Relaxed structures from a DFT study of interstitial H in amorphous In-Ga-Zn oxide (In:Ga:Zn = 1:1:4)

They can include metastable forms and reference structures, such as a clean host or a free molecule. Learned potentials proposed many of the starting structures, and made any amorphous part.

A periodic cell (Ga12HIn12O84Zn48, charge -1), relaxed in HSE06:
157
Lattice="12.5209 0 0 0 12.5209 0 0 0 12.5209" pbc="T T T"
Zn 12.02 8.071 0.142
O 5.913 4.493 0.17
O 9.153 12.013 0.189
O 2.946 3.602 0.333
Ga 7.443 7.678 0.266
O 8.61 9.093 0.332
Zn 11.136 1.945 0.396
Zn 7.547 10.707 0.428
O 5.066 1.116 0.55
Ga 3.393 1.811 0.612
In 9.87 5.349 0.575
O 5.765 8.326 0.559
O 8.453 3.844 0.823
In 2.271 9.334 0.932
O 0.205 2.784 1.078
O 0.888 5.453 1.25
In 0.788 0.171 1.514
O 8.221 6.541 1.538
O 11.497 11.285 1.829
O 0.22 8.468 1.894
O 6.336 10.922 1.919
Zn 6.034 0.321 1.991
O 2.532 1.229 2.137
In 6.666 4.896 2.051
O 1.874 10.994 2.12
O 10.355 1.598 2.154
Ga 12.43 4.252 2.208
O 3.115 8.03 2.264
In 9.419 12.225 2.328
Zn 8.701 2.706 2.409
Zn 1.538 6.86 2.39
O 10.74 4.929 2.452
In 5.125 8.551 2.56
Ga 11.913 9.8 2.737
O 7.68 1.082 2.803
Zn 8.688 7.758 3.002
O 5.512 6.411 3.123
O 5.041 3.598 3.219
H 9.655 9.956 3.224
Zn 3.305 11.566 3.287
Zn 7.578 10.548 3.351
O 10.148 9.122 3.461
O 4.818 0.309 3.646
O 0.338 0.615 3.614
O 7.992 4.194 3.552
O 7.015 8.68 3.552
Zn 1.804 2.062 3.679
O 0.349 3.369 3.806
Zn 11.323 1.824 3.887
Zn 9.706 5.149 4.098
O 0.698 6.471 4.082
Ga 4.933 2.06 4.152
Zn 4.39 5.168 4.181
O 4.401 10.043 4.238
O 12.372 10.079 4.511
O 8.7 6.73 4.681
Zn 6.683 7.067 4.69
Zn 8.147 0.952 4.784
O 9.773 2.067 4.931
Ga 0.55 11.779 4.857
Zn 0.426 8.078 5.029
Zn 5.528 11.477 4.997
O 7.444 11.506 5.033
O 3.248 2.098 5.176
Zn 7.047 4.01 5.243
O 2.35 11.654 5.162
O 6.399 2.148 5.314
In 0.445 4.83 5.305
O 2.811 4.919 5.351
Zn 10.572 9.427 5.467
O 5.743 5.472 5.67
O 10.907 4.888 5.76
Zn 3.154 9.82 5.767
O 12.079 0.022 6.169
O 1.933 8.397 6.165
O 11.427 7.952 6.286
Zn 3.215 0.404 6.374
Zn 9.867 3.289 6.398
Ga 2.753 3.394 6.412
Zn 2.586 6.585 6.473
Zn 8.437 6.388 6.571
O 5.106 0.066 6.691
O 0.906 3.12 6.744
O 8.232 4.435 6.704
Zn 8.111 11.203 6.84
O 6.881 7.645 6.905
O 8.151 0.654 7.007
Ga 6.431 1.325 7.003
O 9.992 10.42 7.081
O 0.886 5.829 7.212
Ga 5.63 6.333 7.304
Zn 0.369 1.367 7.44
In 11.249 6.218 7.471
O 4.016 7.039 7.591
Ga 11.518 11.456 7.58
O 3.568 10.381 7.673
Zn 0.743 8.406 7.875
O 0.339 10.316 7.858
O 2.191 0.719 7.991
O 6.24 2.592 8.235
O 3.191 3.624 8.159
O 9.328 6.773 8.214
O 6.796 10.659 8.154
O 9.75 2.722 8.262
Zn 9.549 0.86 8.438
Zn 7.877 3.565 8.441
Zn 1.964 11.242 8.422
Zn 5.04 11.477 8.4
Zn 6.929 8.735 8.54
Zn 10.142 8.692 8.458
O 11.622 0.434 8.703
In 1.097 4.299 8.748
Zn 3.768 8.663 8.653
Zn 5.025 3.917 8.944
O 6.155 5.528 8.88
O 11.549 4.809 8.982
O 11.75 7.726 9.063
O 2.01 8.415 9.393
O 8.668 9.098 9.625
Zn 8.237 6.111 9.666
In 3.014 1.765 9.789
O 5.378 8.594 9.789
O 9.089 12.19 9.823
O 4.381 0.058 9.888
Zn 7.766 10.851 9.884
O 1.002 2.595 10.074
In 10.389 3.517 10.111
O 8.419 4.261 10.223
O 1.347 11.406 10.26
Zn 0.235 0.575 10.451
O 1.173 5.47 10.534
Zn 11.797 6.229 10.481
Zn 5.567 6.752 10.502
Zn 0.697 9.555 10.485
O 4.414 3.132 10.569
Zn 2.33 7.045 10.781
O 3.943 6.075 11.182
O 7.385 6.853 11.174
Zn 3.036 11.709 11.241
Zn 5.714 0.487 11.321
Ga 8.831 0.692 11.317
O 7.285 1.603 11.267
O 10.243 1.845 11.257
Zn 9.677 8.732 11.27
O 6.514 11.099 11.334
O 11.425 9.662 11.463
Zn 5.278 9.554 11.568
O 2.492 0.97 11.755
Zn 7.333 3.454 11.775
O 11.307 4.436 11.783
Ga 4.273 4.427 11.903
O 10.584 7.002 11.915
O 1.308 8.261 11.958
In 0.987 4.03 12.071
O 3.6 10.206 12.169
O 12.208 0.282 12.294
Zn 11 11.259 12.375

A periodic cell (Ga12HIn12O84Zn48, charge -1), relaxed in r2SCAN:
157
Lattice="12.5209 0 0 0 12.5209 0 0 0 12.5209" pbc="T T T"
O 5.951 4.483 0.105
Ga 7.548 7.652 0.213
Zn 11.569 8.119 0.215
Zn 11.233 1.966 0.291
O 8.772 9.04 0.303
Zn 7.666 10.614 0.261
O 3.052 3.667 0.422
H 1.225 8.012 0.512
O 5.984 8.532 0.509
O 5.313 1.134 0.632
In 9.874 5.261 0.603
Ga 3.684 1.94 0.766
O 8.408 3.788 0.941
O 0.438 2.578 1.145
In 1.211 0.454 1.326
O 0.649 5.32 1.318
In 2.988 9.512 1.435
O 8.266 6.514 1.519
O 1.286 8.352 1.466
In 6.698 4.811 2.032
O 10.928 11.24 1.975
O 7.413 11.328 2.027
In 9.254 12.512 2.025
Zn 6.275 0.435 2.116
O 10.458 1.727 2.083
O 11.108 8.008 2.09
O 2.194 11.277 2.11
Ga 12.348 3.981 2.242
O 2.906 1.45 2.359
Zn 0.401 6.892 2.387
O 10.665 4.724 2.547
In 5.149 8.353 2.474
Zn 8.989 2.951 2.687
Zn 8.934 7.812 2.821
Ga 11.167 9.705 2.874
O 7.864 1.292 2.968
O 5.438 6.307 2.991
O 5.129 3.569 3.212
O 0.434 0.592 3.426
O 6.987 8.512 3.437
Zn 3.466 11.676 3.49
Zn 7.689 10.274 3.633
O 5.076 0.287 3.703
O 8.038 4.425 3.679
Zn 1.831 2.064 3.768
O 9.546 9.486 3.782
Zn 11.394 1.64 3.921
O 0.347 3.308 3.896
Zn 4.371 5.129 4.141
Ga 4.943 2.051 4.178
Zn 9.779 5.316 4.219
O 0.534 6.597 4.23
O 12.472 9.978 4.159
O 4.477 10.169 4.516
Zn 6.795 7.012 4.647
Ga 0.561 11.672 4.597
O 8.87 6.975 4.843
Zn 8.227 0.996 4.895
O 9.848 2.17 4.87
Zn 0.326 8.295 5.111
O 7.586 11.516 5.066
O 3.298 2.062 5.229
Zn 5.664 11.496 5.205
O 2.312 11.691 5.192
Zn 7.032 4.039 5.281
In 0.444 4.845 5.318
O 2.809 4.908 5.332
O 6.376 2.22 5.393
Zn 9.877 8.735 5.494
O 5.758 5.556 5.589
O 10.915 4.935 5.842
Zn 3.152 9.862 5.883
O 12.02 12.496 5.889
O 1.913 8.421 6.205
Zn 3.212 0.368 6.448
Zn 9.883 3.33 6.407
Ga 2.753 3.379 6.414
O 11.349 7.998 6.366
Zn 2.563 6.605 6.457
O 0.901 3.071 6.745
O 8.222 4.444 6.746
Zn 8.439 6.353 6.746
O 5.128 0.136 6.801
O 8.195 0.725 6.937
O 6.928 7.619 6.932
Zn 8.165 11.241 6.928
O 9.919 10.331 7.04
Ga 6.465 1.402 7.079
Zn 0.367 1.259 7.268
O 0.934 5.771 7.252
Ga 5.614 6.332 7.279
Ga 11.471 11.366 7.29
O 4.019 7.103 7.534
In 11.348 6.251 7.554
O 0.393 10.373 7.654
O 3.526 10.44 7.78
Zn 0.849 8.514 7.935
O 2.154 0.706 8.033
O 6.732 10.666 8.112
O 3.186 3.567 8.163
Zn 9.647 0.933 8.304
O 9.806 2.818 8.27
O 9.439 6.783 8.315
O 6.354 2.574 8.404
Zn 10.216 8.768 8.367
O 11.59 0.345 8.476
Zn 6.969 8.726 8.52
Zn 1.884 11.268 8.496
Zn 5.008 11.517 8.481
Zn 7.874 3.772 8.568
Zn 3.807 8.687 8.666
In 1.124 4.188 8.779
O 6.065 5.407 8.806
Zn 4.98 3.809 8.954
O 11.845 7.877 9.044
O 11.654 4.927 9.178
O 2.084 8.445 9.488
O 8.676 9.165 9.534
O 9 12.208 9.585
O 5.429 8.548 9.741
Zn 7.695 10.883 9.833
In 2.926 1.677 9.912
O 4.337 0.037 10.027
In 10.509 3.506 10.144
Zn 8.878 6.251 10.087
O 0.946 2.462 10.161
O 8.562 4.31 10.347
O 1.232 11.39 10.325
Zn 12.449 0.513 10.391
Zn 5.681 6.659 10.358
Zn 12.109 6.482 10.503
O 4.336 3.089 10.614
O 1.391 5.277 10.564
Zn 0.69 9.466 10.62
Zn 2.374 6.996 10.77
O 10.533 1.607 10.981
Ga 8.929 0.696 11.096
O 7.423 6.866 11.118
Zn 9.659 8.844 11.122
O 7.386 1.621 11.217
O 4.042 6.181 11.232
Zn 5.787 0.512 11.339
O 6.479 11.083 11.332
Zn 2.937 11.641 11.334
Zn 5.233 9.494 11.466
O 11.377 9.687 11.517
O 10.361 6.764 11.606
O 0.693 7.711 11.668
Zn 7.388 3.441 11.802
Ga 4.291 4.486 11.868
O 3.425 9.942 11.969
O 2.618 0.905 12.095
O 11.278 4.014 12.076
In 1.049 3.978 12.157
O 12.281 0.217 12.377
Zn 11.073 11.256 12.515
O 9.201 12.037 12.486

A periodic cell (Ga12HIn12O84Zn48, charge -1), relaxed in HSE06:
157
Lattice="12.5209 0 0 0 12.5209 0 0 0 12.5209" pbc="T T T"
Zn 11.081 11.261 0.016
O 5.947 4.461 0.115
Ga 7.583 7.653 0.182
Zn 11.575 8.118 0.207
Zn 11.248 1.973 0.291
O 8.788 9.046 0.257
Zn 7.675 10.612 0.256
O 3.055 3.665 0.411
H 1.266 7.997 0.527
O 6.022 8.529 0.49
O 5.302 1.129 0.636
In 9.887 5.265 0.609
Ga 3.68 1.94 0.767
O 8.413 3.816 0.934
O 0.438 2.594 1.148
In 1.223 0.46 1.332
O 0.663 5.323 1.337
In 3.02 9.531 1.436
O 8.277 6.527 1.507
O 1.371 8.319 1.473
In 6.699 4.823 2.023
O 10.897 11.239 1.991
O 7.419 11.331 2.017
In 9.246 12.519 2.008
Zn 6.265 0.43 2.124
O 10.445 1.729 2.073
O 11.162 8.024 2.082
O 2.207 11.282 2.104
Ga 12.348 3.992 2.247
O 2.886 1.47 2.35
Zn 0.431 6.906 2.404
In 5.162 8.314 2.419
O 10.671 4.737 2.542
Zn 8.968 2.944 2.662
O 5.426 6.294 2.95
Zn 8.88 7.792 2.856
Ga 11.153 9.701 2.875
O 7.869 1.28 2.959
O 5.136 3.564 3.226
O 0.428 0.589 3.425
O 6.955 8.515 3.449
Zn 3.458 11.648 3.518
Zn 7.681 10.277 3.619
O 5.059 0.296 3.704
O 8.033 4.418 3.658
Zn 1.821 2.063 3.773
O 9.531 9.46 3.768
Zn 11.387 1.655 3.895
O 0.34 3.318 3.897
Zn 4.365 5.132 4.118
Ga 4.933 2.052 4.189
Zn 9.769 5.301 4.22
O 12.443 9.985 4.171
O 0.52 6.599 4.251
O 4.462 10.183 4.556
Ga 0.548 11.675 4.599
Zn 6.773 7.066 4.704
O 8.858 6.967 4.842
Zn 8.226 0.997 4.893
O 9.852 2.153 4.878
Zn 0.299 8.298 5.133
O 7.576 11.514 5.058
O 3.289 2.074 5.235
Zn 5.656 11.512 5.215
O 2.291 11.697 5.204
Zn 7.013 4.047 5.256
In 0.428 4.846 5.321
O 2.796 4.915 5.316
O 6.37 2.219 5.393
Zn 9.865 8.733 5.487
O 5.747 5.572 5.573
O 10.91 4.935 5.848
Zn 3.137 9.863 5.909
O 12.032 12.484 5.906
O 1.884 8.428 6.221
Zn 3.207 0.378 6.449
Zn 9.879 3.325 6.407
Ga 2.732 3.398 6.404
Zn 2.541 6.609 6.445
O 11.316 7.989 6.387
O 0.892 3.07 6.742
O 8.205 4.423 6.729
Zn 8.439 6.326 6.749
O 5.125 0.149 6.809
O 8.188 0.726 6.938
O 6.929 7.604 6.919
Zn 8.164 11.248 6.917
O 9.921 10.341 7.025
Ga 6.465 1.407 7.074
Zn 0.373 1.255 7.282
O 0.927 5.753 7.251
Ga 5.595 6.337 7.266
Ga 11.472 11.366 7.298
O 4.019 7.142 7.477
In 11.354 6.232 7.565
O 0.364 10.363 7.719
O 3.517 10.444 7.801
O 2.162 0.71 8.043
Zn 0.849 8.506 7.962
O 3.171 3.599 8.142
O 6.733 10.668 8.106
Zn 9.651 0.935 8.303
O 9.806 2.819 8.276
O 9.446 6.754 8.306
Zn 10.229 8.745 8.326
O 6.351 2.572 8.399
O 11.587 0.342 8.478
Zn 6.968 8.729 8.505
Zn 1.873 11.277 8.506
Zn 5.004 11.522 8.479
Zn 7.888 3.742 8.557
Zn 3.801 8.681 8.667
In 1.129 4.178 8.787
O 6.027 5.417 8.788
Zn 4.969 3.801 8.935
O 11.842 7.84 9.043
O 11.665 4.901 9.175
O 2.09 8.433 9.506
O 8.696 9.156 9.503
O 8.995 12.223 9.59
O 5.433 8.544 9.73
Zn 7.713 10.876 9.815
In 2.928 1.671 9.932
O 4.341 0.048 10.033
O 0.963 2.447 10.142
In 10.511 3.507 10.15
Zn 8.889 6.241 10.087
O 8.57 4.301 10.334
O 1.247 11.396 10.344
Zn 12.469 0.519 10.402
Zn 5.678 6.657 10.35
Zn 12.114 6.473 10.511
O 4.318 3.098 10.599
O 1.383 5.261 10.572
Zn 0.712 9.469 10.641
Zn 2.37 6.981 10.791
O 10.535 1.619 10.986
Ga 8.937 0.7 11.099
O 7.426 6.852 11.105
Zn 9.691 8.869 11.09
O 7.398 1.621 11.235
O 4.046 6.173 11.24
Zn 5.801 0.508 11.349
O 6.5 11.082 11.319
Zn 2.954 11.645 11.336
Zn 5.252 9.496 11.459
O 11.397 9.698 11.525
O 10.363 6.756 11.613
O 0.697 7.707 11.684
Zn 7.401 3.448 11.8
Ga 4.297 4.479 11.866
O 3.453 9.956 11.981
O 2.619 0.908 12.101
O 11.285 4.027 12.075
In 1.055 4.003 12.184
O 12.292 0.221 12.397
O 9.211 12.045 12.484

A periodic cell (Ga12In12O84Zn48), relaxed in r2SCAN:
156
Lattice="12.5209 0 0 0 12.5209 0 0 0 12.5209" pbc="T T T"
Zn 11.026 11.174 0.025
O 5.936 4.503 0.095
Zn 11.183 2.031 0.26
Ga 7.239 7.585 0.28
Zn 11.833 8.017 0.329
Zn 7.646 10.647 0.271
O 3.028 3.65 0.413
O 8.546 8.945 0.435
O 5.271 1.127 0.584
In 9.809 5.268 0.585
O 5.667 8.462 0.625
Ga 3.63 1.906 0.714
O 8.377 3.755 0.929
In 2.327 9.433 0.921
O 0.38 2.644 1.107
In 1.104 0.478 1.263
O 0.797 5.383 1.264
O 8.168 6.479 1.482
In 9.217 0.029 2.015
O 10.417 1.758 2.045
In 6.66 4.755 2.03
O 11.064 8.192 2.048
O 1.985 11.169 1.952
O 7.396 11.346 2.037
O 10.906 11.315 2.002
Zn 6.249 0.443 2.068
Ga 12.378 4.113 2.204
O 2.837 1.324 2.293
O 2.942 8.02 2.289
Zn 9.015 8.101 2.334
Zn 1.645 6.63 2.392
O 10.667 4.767 2.497
Zn 8.965 2.965 2.704
In 4.986 8.349 2.66
Ga 11.141 9.796 2.937
O 7.814 1.311 2.967
O 5.429 6.271 3.032
O 5.087 3.525 3.196
Zn 3.342 11.698 3.232
O 6.967 8.497 3.323
O 0.415 0.602 3.414
O 4.988 0.243 3.622
Zn 7.672 10.232 3.625
Zn 1.826 2.065 3.718
O 8.009 4.449 3.687
Zn 11.387 1.699 3.839
O 0.368 3.342 3.826
O 9.518 9.503 3.804
Zn 9.78 5.397 4.148
O 0.762 6.502 4.079
O 12.515 9.97 4.14
Ga 4.928 2.005 4.167
Zn 4.411 5.082 4.208
O 4.409 10.015 4.176
Zn 6.931 6.866 4.397
Ga 0.559 11.673 4.576
O 9.837 2.138 4.841
Zn 8.206 0.959 4.882
O 8.846 6.932 4.939
Zn 0.385 8.191 4.924
Zn 5.562 11.408 5.009
O 7.485 11.466 5.056
O 2.357 11.647 5.058
O 3.269 2.04 5.201
Zn 7.038 4 5.314
In 0.464 4.838 5.301
O 6.357 2.178 5.366
O 2.839 4.872 5.369
Zn 9.873 8.607 5.451
O 5.806 5.563 5.611
Zn 3.112 9.835 5.721
O 10.927 4.927 5.765
O 12.044 12.434 5.91
O 1.908 8.402 6.134
O 11.446 7.936 6.233
Zn 3.174 0.325 6.384
Ga 2.739 3.334 6.435
Zn 9.896 3.332 6.359
Zn 2.572 6.6 6.403
O 5.09 0.023 6.677
O 0.885 3.087 6.734
O 8.231 4.409 6.766
Zn 8.322 6.346 6.752
O 8.159 0.656 6.911
Zn 8.109 11.152 6.89
Ga 6.407 1.294 7.022
O 6.895 7.673 7.062
O 9.883 10.253 7.096
Zn 0.328 1.269 7.248
O 0.904 5.838 7.233
Ga 5.59 6.386 7.27
Ga 11.445 11.295 7.282
In 11.251 6.258 7.472
O 3.955 7.051 7.6
O 0.349 10.312 7.719
O 3.483 10.4 7.672
Zn 0.765 8.434 7.852
O 2.129 0.708 7.977
O 9.793 2.744 8.223
O 3.187 3.578 8.181
O 6.727 10.671 8.174
Zn 9.616 0.86 8.258
O 6.281 2.504 8.325
O 9.36 6.787 8.318
Zn 1.861 11.261 8.436
Zn 4.966 11.469 8.42
O 11.573 0.308 8.459
Zn 7.895 3.537 8.5
Zn 10.086 8.769 8.513
Zn 6.898 8.74 8.643
Zn 3.667 8.679 8.657
In 1.131 4.362 8.784
O 6.078 5.473 8.83
Zn 5.025 3.841 8.939
O 11.569 4.89 9.05
O 11.758 7.861 9.06
O 1.935 8.45 9.523
O 9.052 12.166 9.601
O 8.613 9.105 9.738
In 2.924 1.764 9.822
Zn 8.317 6.131 9.791
O 5.284 8.597 9.775
O 4.314 0.079 9.935
Zn 7.723 10.874 9.873
In 10.455 3.509 10.097
O 1.061 2.739 10.179
O 8.472 4.255 10.284
Zn 5.47 6.706 10.339
O 1.192 11.409 10.273
Zn 12.264 0.314 10.363
Zn 11.836 6.398 10.415
Zn 0.557 9.513 10.544
O 4.387 3.099 10.597
O 1.111 5.553 10.627
Zn 2.262 7.113 10.93
O 10.511 1.621 10.954
Ga 8.923 0.679 11.089
O 7.24 6.891 11.134
O 7.372 1.596 11.177
O 3.889 6.13 11.221
Zn 2.91 11.747 11.221
Zn 5.753 0.511 11.283
Zn 9.621 8.627 11.325
O 6.47 11.091 11.345
Zn 5.232 9.53 11.504
O 11.345 9.598 11.551
Zn 7.341 3.405 11.797
O 10.524 6.843 11.805
Ga 4.277 4.465 11.871
O 2.532 0.963 12.023
O 11.228 4.06 12.018
O 3.522 10.164 11.985
In 1.04 3.983 12.073
O 1.138 8.238 12.239
O 12.183 0.191 12.337
O 9.178 12.011 12.481
